Relaxed structures: amorphous Al74La26 oxide

A learned potential made each cell by melting and quenching, and DFT then relaxed it at 0 K.

A cell of the glass, with its volume free (Al29La11O60), relaxed in r2SCAN+rVV10:
100
Lattice="10.6965 0 0 0 10.6965 0 0 0 10.6965" pbc="T T T"
Al 0.073 6.757 0.004
O 0.932 2.028 0.067
O 3.242 9.54 0.224
O 6.9 2.201 0.411
O 1.272 7.828 0.692
O 5.696 10.186 0.993
Al 5.533 1.263 1.139
Al 2.72 2.084 1.061
O 2.716 3.904 1.1
O 10.236 10.215 1.072
O 8.312 4.133 1.208
O 5.441 5.932 1.391
O 9.828 6.332 1.416
La 0.035 4.06 1.593
La 3.508 7.798 1.69
Al 7.813 2.542 1.942
O 7.693 8.681 2.013
Al 10.673 0.783 2.24
O 4.31 1.972 2.229
La 7.658 6.306 2.177
O 1.7 1.241 2.325
O 9.487 2.078 2.324
O 6.906 0.884 2.543
La 10.549 8.386 2.629
Al 6.434 9.767 2.729
La 4.681 4.251 3.017
O 7.071 3.469 3.333
O 0.767 5.423 3.329
O 2.033 8.528 3.292
O 4.816 9.214 3.442
O 10.283 10.601 3.778
O 2.793 3.383 3.97
O 9.219 7.091 4.121
La 3.314 1.102 4.241
O 3.195 6.105 4.245
Al 1.986 4.798 4.449
O 6.891 9.68 4.586
La 7.601 1.291 4.742
O 6.386 5.759 4.736
Al 10.416 5.872 4.691
Al 2.397 7.624 4.718
Al 7.483 4.411 4.783
O 9.192 4.586 4.765
O 5.318 2.044 4.987
Al 5.15 9.119 5.249
Al 10.665 0.222 5.428
O 0.814 7.29 5.483
O 1.588 0.631 5.792
O 0.872 4.807 5.839
O 3.362 8.61 5.761
La 8.268 8.181 5.907
O 9.631 1.529 6.131
O 7.235 3.343 6.169
Al 5.467 2.999 6.424
O 5.878 7.92 6.409
O 4.698 10.449 6.491
O 3.105 2.694 6.636
O 4.808 4.621 6.589
Al 5.971 6.04 6.592
O 9.931 9.754 6.562
O 7.441 0.338 7.012
La 9.606 3.953 7.07
O 7.688 5.976 7.155
Al 1.002 6.8 7.199
Al 1.926 1.583 7.275
Al 3.201 4.287 7.324
Al 3.151 9.541 7.282
Al 9.117 0.374 7.437
O 2.529 5.886 7.55
Al 5.84 0.462 7.651
O 10.103 6.321 7.743
O 5.447 2.143 8.001
O 0.624 2.486 8.023
O 1.847 8.149 8.096
O 2.436 0.18 8.202
O 5.236 6.467 8.316
Al 5.938 8.197 8.35
O 7.717 8.324 8.353
O 4.178 8.715 8.51
Al 3.411 7.075 8.582
Al 8.566 6.761 8.69
O 3.281 3.815 9.039
O 9.653 0.507 9.1
O 6.007 10.214 9.081
O 9.038 3.259 9.402
Al 10.423 2.11 9.489
Al 4.74 2.884 9.46
O 9.682 7.824 9.841
O 5.802 4.199 9.936
O 7.613 5.846 9.966
La 1.144 9.758 9.96
O 0.849 5.25 10.238
Al 5.64 6.056 10.192
O 3.527 6.306 10.204
Al 4.835 9.537 10.236
Al 7.597 3.948 10.28
Al 2.547 4.82 10.307
O 5.791 7.954 10.273
La 8.074 9.593 10.527
O 4.152 1.648 10.558
